Relaxed surfaces of V2CP (P63/mmc)

Miller indices refer to the conventional cell with roughly a = 3.1 Å, c = 10.8 Å. A slab's termination, or an adsorbate's site, needn't be the most stable one. Unless it was free, the lattice is the bulk crystal's, which may come from another functional.

A (10-10) slab (6 C, 6 P and 12 V atoms), relaxed in RPBE:
24
Lattice="3.0883 0 0 0 10.9552 0 0 0 23.4753" pbc="T T F"
P 1.544 2.739 7.172
V 0 1.194 8.388
V 0 4.283 8.388
C 1.544 0.042 9.037
C 1.544 5.435 9.037
V 0 6.429 10
V 0 10.004 10
P 0 2.739 10.068
P 1.544 8.216 10.643
V 1.544 1.133 10.938
V 1.544 4.345 10.938
C 0 0 11.738
C 0 5.478 11.738
V 1.544 6.61 12.537
V 1.544 9.822 12.537
P 1.544 2.739 12.833
P 0 8.216 13.407
V 0 0.952 13.475
V 0 4.526 13.475
C 1.544 5.52 14.438
C 1.544 10.913 14.438
V 0 6.672 15.087
V 0 9.761 15.087
P 1.544 8.216 16.303

A (10-10) slab with O added as an adsorbate (12 C, 1 O, 12 P and 24 V atoms), relaxed in RPBE with the first 32 atoms held:
49
Lattice="6.1767 0 0 0 10.9552 0 0 0 23.4753" pbc="T T F"
P 1.544 2.739 5.922
P 4.633 2.739 5.922
V 0 1.194 7.138
V 3.088 1.194 7.138
V 0 4.283 7.138
V 3.088 4.283 7.138
C 1.544 0.042 7.787
C 4.633 0.042 7.787
C 1.544 5.435 7.787
C 4.633 5.435 7.787
V 0 6.429 8.75
V 3.088 6.429 8.75
V 0 10.004 8.75
V 3.088 10.004 8.75
P 0 2.739 8.818
P 3.088 2.739 8.818
P 1.544 8.216 9.393
P 4.633 8.216 9.393
V 1.544 1.133 9.688
V 4.633 1.133 9.688
V 1.544 4.345 9.688
V 4.633 4.345 9.688
C 0 0 10.488
C 3.088 0 10.488
C 0 5.478 10.488
C 3.088 5.478 10.488
V 1.544 6.61 11.287
V 4.633 6.61 11.287
V 1.544 9.822 11.287
V 4.633 9.822 11.287
P 1.544 2.739 11.583
P 4.633 2.739 11.583
V 0 0.949 12.23
V 3.088 0.961 12.219
V 3.088 4.53 12.228
V 0 4.552 12.247
P 0 8.217 12.213
P 3.088 8.214 12.155
C 1.546 5.548 13.168
C 4.631 5.547 13.168
C 1.529 10.909 13.178
C 4.647 10.909 13.178
V 3.088 6.676 13.838
V 3.088 9.776 13.815
V 6.176 9.721 13.875
V 0 6.428 14.327
P 1.647 8.265 15.096
P 4.53 8.266 15.095
O 0 5.571 15.677

A (10-10) slab with O added as an adsorbate (12 C, 1 O, 12 P and 24 V atoms), relaxed in RPBE with the first 32 atoms held:
49
Lattice="6.1767 0 0 0 10.9552 0 0 0 23.4753" pbc="T T F"
P 1.544 2.739 5.922
P 4.633 2.739 5.922
V 0 1.194 7.138
V 3.088 1.194 7.138
V 0 4.283 7.138
V 3.088 4.283 7.138
C 1.544 0.042 7.787
C 4.633 0.042 7.787
C 1.544 5.435 7.787
C 4.633 5.435 7.787
V 0 6.429 8.75
V 3.088 6.429 8.75
V 0 10.004 8.75
V 3.088 10.004 8.75
P 0 2.739 8.818
P 3.088 2.739 8.818
P 1.544 8.216 9.393
P 4.633 8.216 9.393
V 1.544 1.133 9.688
V 4.633 1.133 9.688
V 1.544 4.345 9.688
V 4.633 4.345 9.688
C 0 0 10.488
C 3.088 0 10.488
C 0 5.478 10.488
C 3.088 5.478 10.488
V 1.544 6.61 11.287
V 4.633 6.61 11.287
V 1.544 9.822 11.287
V 4.633 9.822 11.287
P 1.544 2.739 11.583
P 4.633 2.739 11.583
V 3.103 0.949 12.225
V 6.162 0.949 12.225
V 0.013 4.509 12.217
V 3.075 4.509 12.217
P 0 8.223 12.187
P 3.089 8.223 12.187
C 1.544 0.023 13.128
C 1.544 5.505 13.144
C 4.633 5.461 13.184
C 4.633 10.906 13.208
V 3.112 6.652 13.847
V 6.153 6.652 13.847
V 0.025 9.794 13.859
V 3.063 9.794 13.859
P 4.633 8.212 14.987
P 1.544 7.736 15.256
O 1.544 9.398 15.293

A (10-10) slab (12 C, 12 P and 24 V atoms), relaxed in RPBE with the first 32 atoms held:
48
Lattice="6.1767 0 0 0 10.9552 0 0 0 23.4753" pbc="T T F"
P 1.544 2.739 5.922
P 4.633 2.739 5.922
V 0 1.194 7.138
V 3.088 1.194 7.138
V 0 4.283 7.138
V 3.088 4.283 7.138
C 1.544 0.042 7.787
C 4.633 0.042 7.787
C 1.544 5.435 7.787
C 4.633 5.435 7.787
V 0 6.429 8.75
V 3.088 6.429 8.75
V 0 10.004 8.75
V 3.088 10.004 8.75
P 0 2.739 8.818
P 3.088 2.739 8.818
P 1.544 8.216 9.393
P 4.633 8.216 9.393
V 1.544 1.133 9.688
V 4.633 1.133 9.688
V 1.544 4.345 9.688
V 4.633 4.345 9.688
C 0 0 10.488
C 3.088 0 10.488
C 0 5.478 10.488
C 3.088 5.478 10.488
V 1.544 6.61 11.287
V 4.633 6.61 11.287
V 1.544 9.822 11.287
V 4.633 9.822 11.287
P 1.544 2.739 11.583
P 4.633 2.739 11.583
V 0 0.953 12.225
V 3.088 0.953 12.225
V 0 4.525 12.226
V 3.088 4.525 12.226
P 0 8.216 12.157
P 3.088 8.216 12.157
C 1.544 5.521 13.188
C 4.633 5.52 13.188
C 1.544 10.913 13.188
C 4.632 10.913 13.187
V 0 6.673 13.84
V 3.088 6.672 13.839
V 3.088 9.761 13.838
V 6.176 9.761 13.838
P 1.545 8.216 15.051
P 4.632 8.217 15.05
